Relaxed crystal structures

Li2CdGe3 (P3m1), relaxed in r2SCAN:
{"group": "P3m1", "cell": {"a": 4.323, "c": 7.025}, "sites": [["Cd", "1b", "1/3", "2/3", 0], ["Ge", "1b", "1/3", "2/3", 0.3941], ["Ge", "1c", "2/3", "1/3", 0.5241], ["Ge", "1c", "2/3", "1/3", 0.8866], ["Li", "1a", 0, 0, 0.1839], ["Li", "1a", 0, 0, 0.7448]]}

GaGe14Bi (F-43m), relaxed in r2SCAN:
{"group": "F-43m", "cell": {"a": 11.534}, "sites": [["Bi", "4a", 0, 0, 0], ["Ga", "4b", 0.5, 0.5, 0.5], ["Ge", "16e", 0.135, 0.135, 0.135], ["Ge", "16e", 0.6218, 0.6218, 0.6218], ["Ge", "24g", -0.0058, 0.25, 0.25]]}

InGe14As (F-43m), relaxed in r2SCAN:
{"group": "F-43m", "cell": {"a": 11.512}, "sites": [["As", "4a", 0, 0, 0], ["In", "4b", 0.5, 0.5, 0.5], ["Ge", "16e", 0.1283, 0.1283, 0.1283], ["Ge", "16e", 0.6267, 0.6267, 0.6267], ["Ge", "24g", -0.006, 0.25, 0.25]]}

InGe14Sb (F-43m), relaxed in r2SCAN:
{"group": "F-43m", "cell": {"a": 11.61}, "sites": [["Sb", "4a", 0, 0, 0], ["In", "4b", 0.5, 0.5, 0.5], ["Ge", "16e", 0.1325, 0.1325, 0.1325], ["Ge", "16e", 0.6263, 0.6263, 0.6263], ["Ge", "24g", -0.0063, 0.25, 0.25]]}

GaGe14Sb (F-43m), relaxed in r2SCAN:
{"group": "F-43m", "cell": {"a": 11.478}, "sites": [["Sb", "4a", 0, 0, 0], ["Ga", "4b", 0.5, 0.5, 0.5], ["Ge", "16e", 0.1329, 0.1329, 0.1329], ["Ge", "16e", 0.6219, 0.6219, 0.6219], ["Ge", "24g", -0.0061, 0.25, 0.25]]}

GaGe14As (F-43m), relaxed in r2SCAN:
{"group": "F-43m", "cell": {"a": 11.375}, "sites": [["As", "4a", 0, 0, 0], ["Ga", "4b", 0.5, 0.5, 0.5], ["Ge", "16e", 0.1287, 0.1287, 0.1287], ["Ge", "16e", 0.622, 0.622, 0.622], ["Ge", "24g", -0.0064, 0.25, 0.25]]}

LiBeGe14Bi (F-43m), relaxed in r2SCAN:
{"group": "F-43m", "cell": {"a": 11.479}, "sites": [["Bi", "4a", 0, 0, 0], ["Be", "4b", 0.5, 0.5, 0.5], ["Li", "4d", 0.75, 0.75, 0.75], ["Ge", "16e", 0.135, 0.135, 0.135], ["Ge", "16e", 0.614, 0.614, 0.614], ["Ge", "24g", -0.0055, 0.25, 0.25]]}

LiTlGe7 (P-43m), relaxed in r2SCAN:
{"group": "P-43m", "cell": {"a": 5.916}, "sites": [["Tl", "1a", 0, 0, 0], ["Li", "1b", 0.5, 0.5, 0.5], ["Ge", "3c", 0, 0.5, 0.5], ["Ge", "4e", 0.2517, 0.2517, 0.2517]]}
